Relaxed structures: Y2Hf2Ir3

In Y2Hf2Ir3, every Ir atom was replaced by Co, Ni or Rh. Each began in the structure of Y2Hf2Ir3, and the atoms and the lattice relaxed within its symmetry.

Y2Hf2Ir3 (R-3m), relaxed in PBEsol (VASP):
{"group": "R-3m", "cell": {"a": 4.558, "c": 23.761}, "sites": [["Hf", "6c", 0, 0, 0.375], ["Ir", "3a", 0, 0, 0], ["Ir", "6c", 0, 0, 0.2594], ["Y", "6c", 0, 0, 0.1252]]}

Y2Hf2Co3 (R-3m), relaxed in PBEsol (VASP):
{"group": "R-3m", "cell": {"a": 4.271, "c": 25.231}, "sites": [["Co", "3a", 0, 0, 0], ["Co", "6c", 0, 0, 0.268], ["Hf", "6c", 0, 0, 0.3712], ["Y", "6c", 0, 0, 0.119]]}

Y2Hf2Ni3 (R-3m), relaxed in PBEsol (VASP):
{"group": "R-3m", "cell": {"a": 4.352, "c": 24.909}, "sites": [["Hf", "6c", 0, 0, 0.372], ["Ni", "3a", 0, 0, 0], ["Ni", "6c", 0, 0, 0.2688], ["Y", "6c", 0, 0, 0.1208]]}

Y2Hf2Rh3 (R-3m), relaxed in PBEsol (VASP):
{"group": "R-3m", "cell": {"a": 4.504, "c": 24.566}, "sites": [["Hf", "6c", 0, 0, 0.3735], ["Rh", "3a", 0, 0, 0], ["Rh", "6c", 0, 0, 0.2628], ["Y", "6c", 0, 0, 0.1228]]}

Y2Hf2Ni3 (R-3m), held on the lattice of Y2Hf2Ir3, relaxed in r2SCAN (VASP):
{"group": "R-3m", "cell": {"a": 4.586, "c": 24.055}, "sites": [["Hf", "6c", 0, 0, 0.3717], ["Ni", "3a", 0, 0, 0], ["Ni", "6c", 0, 0, 0.2681], ["Y", "6c", 0, 0, 0.1201]]}

Y2Hf2Ni3 (R-3m), held on the lattice of Y2Hf2Ir3, relaxed in PBEsol (VASP):
{"group": "R-3m", "cell": {"a": 4.558, "c": 23.761}, "sites": [["Hf", "6c", 0, 0, 0.3719], ["Ni", "3a", 0, 0, 0], ["Ni", "6c", 0, 0, 0.2672], ["Y", "6c", 0, 0, 0.1206]]}
